Relaxed structures: R-3 La4Ti3O12(10-14) on Pnma Cs2S(100)

1 cell of La4Ti3O12(10-14) on 1 of Cs2S(100), with [1-210] along [010]; the film is strained by −3.5% and −3.6% in the plane and +2.7% along its normal. The learned potential PET-MAD placed the film on the substrate, for up to three pairs of terminations. DFT then relaxed up to 6 Å on each side of the interface, with the rest of the substrate held and the rest of the film rigid, and the same atoms of each slab alone.

The interface (20 Cs, 20 La, 60 O, 10 S and 15 Ti atoms), relaxed in r2SCAN+rVV10:
125
Lattice="5.354 0 0 0 10.4148 0 0 0 56" pbc="T T F"
Cs 1.345 7.256 7.49
Cs 1.335 1.041 7.826
S 4.008 9.224 8.896
S 1.339 4.094 9.146
Cs 4.019 5.867 10.03
Cs 4.017 1.847 10.841
Cs 1.342 8.659 11.386
Cs 1.342 4.43 12.568
S 1.339 1.16 13.293
S 4.016 6.367 13.425
Cs 4.016 9.656 14.221
Cs 4.016 3.384 15.257
Cs 1.339 7.031 15.696
Cs 1.339 0.759 16.732
S 1.339 4.048 17.528
S 4.016 9.255 17.66
Cs 4.016 5.966 18.456
Cs 4.016 1.823 19.492
Cs 1.339 8.592 19.931
Cs 1.339 4.449 20.967
S 1.339 1.16 21.762
S 4.016 6.367 21.895
Cs 4.004 9.694 22.804
Cs 4.008 3.303 23.579
Cs 1.346 7.083 24.112
Cs 1.287 0.576 25.286
S 1.335 4.071 25.624
Cs 4.024 6.094 26.569
S 3.901 9.323 26.655
Cs 4.03 2.032 27.625
O 1.385 1.386 27.969
La 1.332 3.945 28.53
O 2.612 5.892 29.066
Ti 1.26 10.391 29.072
O 5.305 5.86 29.155
O 1.165 8.43 29.169
La 3.978 8.555 29.67
O 5.099 0.213 29.935
Ti 1.301 6.731 30.111
O 5.294 3.131 30.206
O 2.522 0.008 30.35
O 2.652 2.995 30.326
La 3.951 5.064 31.005
O 1.443 5.116 31.306
O 2.694 7.454 31.342
Ti 1.239 3.164 31.546
O 5.349 7.237 31.59
La 3.918 1.405 31.845
O 0.978 1.456 32.223
O 4.205 9.459 32.223
La 1.291 9.521 32.419
O 5.165 3.708 32.821
Ti 3.947 7.811 33.016
O 2.532 3.418 33.093
O 3.699 5.82 33.432
La 1.238 5.934 33.624
O 2.75 0.402 34.036
O 2.397 8.081 33.954
Ti 3.95 4.06 34.229
O 5.151 7.75 34.422
O 0.163 0.044 34.522
La 1.291 2.213 34.834
O 4.232 2.307 34.978
O 0.073 4.639 35.319
Ti 3.947 0.368 35.425
O 2.752 4.327 35.747
La 1.253 9.027 36.075
O 1.587 6.63 36.152
O 3.635 9.159 36.285
La 3.97 6.76 36.356
O 2.467 1.041 36.69
Ti 1.276 5.005 37.005
O 5.148 0.734 37.118
O 0.99 3.065 37.472
La 3.93 3.164 37.598
O 5.058 5.329 37.912
O 0.071 8.037 38.013
Ti 1.273 1.31 38.202
O 2.474 5.001 38.396
O 2.839 7.709 38.495
La 3.968 9.878 38.807
O 1.555 9.972 38.951
O 2.75 1.889 39.292
Ti 1.27 8.033 39.399
O 0.075 1.578 39.721
La 3.93 6.277 40.048
O 4.264 3.88 40.125
La 1.292 4.01 40.33
O 0.958 6.409 40.259
O 5.144 8.706 40.664
Ti 3.953 2.255 40.979
O 2.471 8.399 41.092
O 3.667 0.315 41.445
La 1.254 0.414 41.571
O 2.381 2.579 41.885
O 2.748 5.287 41.986
Ti 3.95 8.975 42.176
O 5.151 2.251 42.369
O 0.163 4.96 42.469
La 1.294 7.058 42.798
O 4.177 7.228 43
O 0.089 9.57 43.28
Ti 3.922 5.246 43.408
O 2.833 9.384 43.651
La 1.241 3.512 43.959
O 1.574 1.158 44.181
O 3.722 3.576 44.192
La 3.966 1.234 44.62
O 2.456 5.697 44.721
Ti 1.327 9.846 44.809
O 5.121 5.698 45.135
O 1.199 7.898 45.077
La 3.956 7.982 45.446
O 0.007 2.64 45.981
O 5.246 10.058 46.038
O 2.53 9.902 46.283
Ti 1.218 6.424 46.397
O 2.751 2.454 46.517
La 3.825 4.536 46.617
O 2.834 6.806 47.126
Ti 1.191 2.68 47.313
O 1.182 4.595 47.346
O 0.137 7.452 47.423
La 1.079 9.625 47.935
O 0.868 1.358 48.515

The strained slab of R-3 La4Ti3O12(10-14) alone (20 La, 60 O and 15 Ti atoms), relaxed in r2SCAN+rVV10:
95
Lattice="5.354 0 0 0 10.4148 0 0 0 34.56" pbc="T T F"
O 1.671 1.264 6.94
La 1.438 3.438 7.542
O 2.421 5.573 8.047
O 1.447 8.445 8.082
Ti 1.385 10.352 8.152
O 5.079 6.254 8.332
La 4.069 8.498 8.871
O 5.189 0.135 8.975
Ti 1.338 6.62 9.064
O 5.343 3.111 9.208
O 2.653 2.968 9.439
O 2.562 10.413 9.491
La 3.949 5.045 10.026
O 2.765 7.343 10.349
O 1.342 5.127 10.371
Ti 1.223 3.178 10.65
O 0.095 7.34 10.739
La 3.936 1.387 10.899
O 0.981 1.458 11.292
O 4.174 9.455 11.298
La 1.31 9.514 11.507
O 5.091 3.653 11.85
Ti 3.984 7.787 12.083
O 2.47 3.468 12.184
O 3.735 5.807 12.48
La 1.25 5.952 12.679
O 2.406 8.056 13.009
O 2.747 0.406 13.118
Ti 3.948 4.062 13.306
O 5.149 7.752 13.499
O 0.161 0.046 13.599
La 1.29 2.215 13.91
O 4.231 2.308 14.055
O 0.072 4.64 14.395
Ti 3.946 0.369 14.502
O 2.75 4.329 14.824
O 1.585 6.632 15.228
La 1.251 9.028 15.151
La 3.968 6.762 15.433
O 3.634 9.16 15.362
O 2.465 1.043 15.767
Ti 1.274 5.007 16.082
O 5.146 0.735 16.195
O 0.989 3.067 16.549
La 3.929 3.165 16.674
O 5.057 5.331 16.988
O 0.07 8.038 17.09
Ti 1.271 1.312 17.279
O 2.472 5.002 17.473
O 2.838 7.711 17.572
La 3.966 9.88 17.884
O 1.554 9.973 18.028
O 2.748 1.891 18.369
Ti 1.269 8.035 18.475
O 0.073 1.579 18.797
La 3.928 6.279 19.125
O 4.263 3.882 19.202
O 0.957 6.41 19.335
La 1.291 4.012 19.406
O 5.142 8.708 19.74
Ti 3.951 2.257 20.055
O 2.469 8.4 20.168
O 3.666 0.317 20.522
La 1.252 0.416 20.648
O 2.38 2.581 20.962
O 2.747 5.288 21.063
Ti 3.948 8.977 21.252
O 5.149 2.253 21.446
O 0.161 4.961 21.546
La 1.292 7.059 21.875
O 4.176 7.229 22.077
O 0.087 9.572 22.357
Ti 3.92 5.248 22.485
O 2.832 9.386 22.728
La 1.239 3.514 23.036
O 1.572 1.16 23.258
O 3.72 3.578 23.269
La 3.965 1.236 23.697
O 2.455 5.699 23.798
Ti 1.325 9.848 23.886
O 5.119 5.7 24.212
O 1.198 7.9 24.153
La 3.954 7.984 24.523
O 0.006 2.641 25.058
O 5.245 10.06 25.115
O 2.528 9.904 25.359
Ti 1.216 6.426 25.474
O 2.75 2.455 25.594
La 3.823 4.538 25.694
O 2.832 6.808 26.203
Ti 1.19 2.682 26.39
O 1.181 4.597 26.422
O 0.135 7.454 26.5
La 1.078 9.627 27.012
O 0.866 1.36 27.592

The interface (20 Cs, 20 La, 60 O, 10 S and 15 Ti atoms), relaxed in r2SCAN+rVV10:
125
Lattice="5.354 0 0 0 10.4148 0 0 0 56" pbc="T T F"
Cs 4.019 3.322 6.935
Cs 1.341 0.136 7.802
S 1.337 3.793 8.81
S 4.013 9.387 9.286
Cs 4.021 6.098 9.731
Cs 4.018 1.869 10.927
Cs 1.34 8.602 11.452
Cs 1.344 4.422 12.306
S 1.339 1.16 13.188
S 4.016 6.367 13.32
Cs 4.016 9.656 14.116
Cs 4.016 3.384 15.152
Cs 1.339 7.031 15.591
Cs 1.339 0.759 16.627
S 1.339 4.048 17.422
S 4.016 9.255 17.555
Cs 4.016 5.966 18.35
Cs 4.016 1.823 19.386
Cs 1.339 8.592 19.825
Cs 1.339 4.449 20.861
S 1.339 1.16 21.657
S 4.016 6.367 21.789
Cs 4.023 9.681 22.728
Cs 3.989 3.299 23.375
Cs 1.328 7.083 23.953
S 1.251 4.174 25.422
Cs 1.458 0.858 25.534
S 4.042 8.893 26.437
Cs 3.952 4.965 26.978
Cs 1.311 7.582 28.022
O 1.122 0.242 28.49
O 3.18 2.029 28.556
La 4.137 10.284 28.886
Ti 1.519 1.661 29.52
O 1.305 3.65 29.851
O 4.956 5.732 29.929
La 3.996 3.349 30.272
O 5.247 1.442 30.511
O 5.256 8.951 30.689
Ti 1.106 5.195 30.903
O 2.757 9.146 30.889
O 2.532 1.447 31.035
O 1.498 6.928 31.543
La 3.923 7.05 31.576
O 2.8 4.719 31.862
Ti 1.241 8.886 31.863
O 0.145 4.758 32.369
La 3.929 0.167 32.56
O 0.955 0.051 32.84
O 4.188 2.577 32.772
La 1.28 2.398 32.922
O 5.221 8.16 33.321
Ti 3.917 4.193 33.612
O 2.565 8.523 33.608
O 3.686 6.154 34.044
La 1.258 6.09 34.201
O 2.365 3.888 34.487
O 2.752 1.172 34.59
Ti 3.958 7.923 34.772
O 5.159 4.233 34.965
O 0.171 1.524 35.065
La 1.299 9.77 35.376
O 4.24 9.676 35.521
O 0.082 7.345 35.861
Ti 3.956 1.2 35.968
O 2.76 7.656 36.29
La 1.261 2.956 36.618
O 1.595 5.353 36.695
O 3.643 2.825 36.828
La 3.978 5.223 36.899
O 2.475 0.527 37.233
Ti 1.284 6.978 37.548
O 5.156 0.834 37.661
O 0.999 8.918 38.015
La 3.939 8.819 38.14
O 5.067 6.654 38.455
O 0.08 3.947 38.556
Ti 1.281 0.258 38.745
O 2.482 6.982 38.939
O 2.848 4.274 39.038
La 3.976 2.105 39.35
O 1.563 2.011 39.494
O 2.759 10.094 39.835
Ti 1.279 3.95 39.941
O 0.083 10.405 40.264
La 3.938 5.706 40.591
O 4.272 8.103 40.668
O 0.966 5.574 40.801
La 1.301 7.973 40.872
O 5.152 3.277 41.206
Ti 3.961 9.728 41.522
O 2.479 3.584 41.634
O 3.676 1.253 41.988
La 1.262 1.154 42.114
O 2.39 9.404 42.428
O 2.756 6.696 42.529
Ti 3.958 3.008 42.718
O 5.159 9.732 42.912
O 0.171 7.024 43.012
La 1.297 4.843 43.294
O 4.22 4.767 43.488
O 0.018 2.4 43.843
Ti 3.978 6.727 43.91
O 2.708 2.747 44.165
O 1.6 0.458 44.627
La 1.263 8.524 44.574
O 3.696 8.353 44.736
La 3.984 0.342 44.854
O 2.353 6.192 45.124
Ti 1.298 2.051 45.597
O 5.046 6.22 45.692
La 3.976 3.885 45.925
O 1.04 4.015 45.873
O 0.043 9.493 46.441
O 5.109 1.771 46.518
Ti 1.431 5.723 46.608
O 2.622 1.993 46.788
O 2.703 9.559 47.014
La 3.89 7.578 47.283
O 2.914 5.191 47.552
O 1.272 7.335 47.641
Ti 1.007 9.285 47.983
La 3.616 0.672 48.477
O 4.713 9.003 48.904
O 1.518 0.252 49.063

The strained slab of R-3 La4Ti3O12(10-14) alone (20 La, 60 O and 15 Ti atoms), relaxed in r2SCAN+rVV10:
95
Lattice="5.354 0 0 0 10.4148 0 0 0 34.56" pbc="T T F"
O 1.008 0.264 6.966
O 3.179 1.923 7.102
La 4.21 10.277 7.564
Ti 1.517 1.641 8.034
O 1.279 3.596 8.377
O 4.964 5.718 8.467
La 3.994 3.364 8.73
O 5.208 1.39 9.028
O 5.258 8.957 9.255
Ti 1.103 5.208 9.406
O 2.777 9.153 9.473
O 2.516 1.417 9.556
O 1.488 6.917 10.126
La 3.926 7.039 10.101
O 2.822 4.704 10.337
Ti 1.25 8.878 10.423
O 0.165 4.747 10.89
La 3.928 0.165 11.152
O 4.19 2.574 11.283
O 0.954 0.053 11.383
La 1.281 2.406 11.426
O 5.196 8.179 11.862
Ti 3.918 4.19 12.122
O 2.535 8.521 12.16
O 3.68 6.156 12.548
La 1.246 6.089 12.725
O 2.359 3.893 12.991
O 2.735 1.181 13.124
Ti 3.941 7.92 13.303
O 5.142 4.23 13.496
O 0.153 1.521 13.596
La 1.282 9.767 13.908
O 4.223 9.674 14.052
O 0.064 7.342 14.393
Ti 3.938 1.198 14.499
O 2.743 7.653 14.821
La 1.244 2.954 15.149
O 1.578 5.351 15.226
O 3.626 2.822 15.359
La 3.96 5.22 15.43
O 2.457 0.524 15.764
Ti 1.266 6.975 16.079
O 5.139 0.832 16.192
O 0.981 8.915 16.546
La 3.921 8.817 16.672
O 5.049 6.651 16.986
O 0.062 3.944 17.087
Ti 1.264 0.255 17.276
O 2.465 6.98 17.47
O 2.83 4.271 17.57
La 3.959 2.102 17.881
O 1.546 2.009 18.025
O 2.741 10.091 18.366
Ti 1.261 3.947 18.473
O 0.066 10.403 18.795
La 3.921 5.703 19.122
O 4.255 8.1 19.199
O 0.949 5.572 19.333
La 1.283 7.97 19.404
O 5.134 3.274 19.738
Ti 3.943 9.725 20.053
O 2.462 3.582 20.166
O 3.658 1.25 20.519
La 1.244 1.151 20.645
O 2.372 9.401 20.959
O 2.739 6.694 21.06
Ti 3.941 3.005 21.25
O 5.142 9.729 21.443
O 0.153 7.021 21.543
La 1.279 4.84 21.826
O 4.202 4.764 22.019
O 0.001 2.397 22.374
Ti 3.961 6.724 22.441
O 2.691 2.745 22.697
La 1.245 8.521 23.106
O 1.583 0.455 23.158
O 3.678 8.35 23.267
La 3.966 0.339 23.385
O 2.335 6.189 23.655
Ti 1.28 2.048 24.129
O 5.028 6.217 24.224
O 1.023 4.012 24.404
La 3.958 3.882 24.456
O 5.091 1.769 25.049
O 0.026 9.49 24.972
Ti 1.414 5.721 25.139
O 2.604 1.99 25.319
O 2.686 9.556 25.545
La 3.873 7.575 25.815
O 2.896 5.188 26.084
O 1.254 7.332 26.172
Ti 0.989 9.283 26.514
La 3.598 0.669 27.009
O 4.696 9 27.435
O 1.5 0.249 27.594

The interface (20 Cs, 20 La, 60 O, 10 S and 15 Ti atoms), relaxed in r2SCAN+rVV10:
125
Lattice="5.354 0 0 0 10.4148 0 0 0 56" pbc="T T F"
Cs 4.019 3.322 6.825
Cs 1.341 0.136 7.693
S 1.337 3.793 8.7
S 4.013 9.387 9.177
Cs 4.021 6.098 9.621
Cs 4.018 1.869 10.817
Cs 1.34 8.602 11.342
Cs 1.344 4.422 12.196
S 1.339 1.16 13.078
S 4.016 6.367 13.21
Cs 4.016 9.656 14.006
Cs 4.016 3.384 15.042
Cs 1.339 7.031 15.481
Cs 1.339 0.759 16.517
S 1.339 4.048 17.313
S 4.016 9.255 17.445
Cs 4.016 5.966 18.24
Cs 4.016 1.823 19.276
Cs 1.339 8.592 19.715
Cs 1.339 4.449 20.752
S 1.339 1.16 21.547
S 4.016 6.367 21.679
Cs 4.017 9.708 22.463
Cs 4.012 3.388 23.637
Cs 1.338 7.047 23.737
Cs 1.359 0.905 25.494
S 4.019 9.052 25.727
S 1.313 4.269 26.09
Cs 3.999 5.843 27.122
Cs 1.33 8.048 27.196
O 1.508 1.438 28.489
La 1.37 3.68 28.951
O 2.175 5.988 29.608
O 1.18 8.848 29.827
Ti 1.153 0.321 29.859
O 4.846 6.7 29.914
La 3.858 8.911 30.518
O 4.94 0.57 30.625
O 5.207 3.532 30.703
Ti 1.111 6.956 30.737
O 2.501 3.31 31.05
O 2.344 0.384 31.179
La 3.739 5.392 31.607
O 1.169 5.482 31.974
O 2.552 7.7 31.962
Ti 1.011 3.52 32.16
O 5.231 7.657 32.361
La 3.711 1.762 32.591
O 0.761 1.834 32.896
O 3.98 9.794 32.912
La 1.085 9.863 33.13
O 4.882 4.032 33.416
Ti 3.763 8.125 33.694
O 2.264 3.815 33.788
O 3.512 6.16 34.088
La 1.038 6.285 34.284
O 2.191 8.407 34.622
O 2.534 0.754 34.715
Ti 3.737 4.413 34.9
O 4.938 8.104 35.094
O 5.303 0.398 35.194
La 1.078 2.567 35.505
O 4.019 2.66 35.649
O 5.214 4.992 35.99
Ti 3.735 0.721 36.097
O 2.539 4.681 36.419
La 1.04 9.38 36.746
O 1.374 6.983 36.823
La 3.756 7.114 37.028
O 3.422 9.512 36.957
O 2.254 1.395 37.362
Ti 1.063 5.359 37.677
O 4.935 1.087 37.789
O 0.777 3.418 38.143
La 3.717 3.517 38.269
O 4.845 5.683 38.583
O 5.212 8.39 38.684
Ti 1.06 1.664 38.874
O 2.261 5.354 39.067
O 2.627 8.063 39.167
La 3.755 10.232 39.478
O 1.342 10.325 39.623
O 2.537 2.242 39.964
Ti 1.058 8.386 40.07
O 5.216 1.931 40.392
La 3.717 6.63 40.72
O 4.051 4.234 40.797
O 0.745 6.762 40.93
La 1.079 4.364 41.001
O 4.931 9.06 41.335
Ti 3.74 2.609 41.65
O 2.258 8.752 41.763
O 3.454 0.669 42.117
La 1.04 0.767 42.242
O 2.168 2.933 42.557
O 2.535 5.64 42.658
Ti 3.737 9.329 42.847
O 4.938 2.604 43.041
O 5.303 5.313 43.14
La 1.081 7.411 43.469
O 3.964 7.581 43.672
O 5.23 9.924 43.952
Ti 3.709 5.599 44.08
O 2.62 9.738 44.323
La 1.028 3.865 44.63
O 1.361 1.512 44.853
O 3.509 3.929 44.864
La 3.753 1.588 45.291
O 2.243 6.05 45.393
Ti 1.114 10.2 45.48
O 0.986 8.252 45.748
O 4.908 6.052 45.807
La 3.743 8.336 46.118
O 5.148 2.993 46.652
O 5.033 10.412 46.71
O 2.317 10.256 46.954
Ti 1.005 6.777 47.069
O 2.538 2.807 47.189
La 3.612 4.89 47.289
O 2.621 7.16 47.797
Ti 0.978 3.033 47.985
O 0.969 4.949 48.017
O 5.278 7.806 48.095
La 0.866 9.979 48.607
O 0.655 1.712 49.187
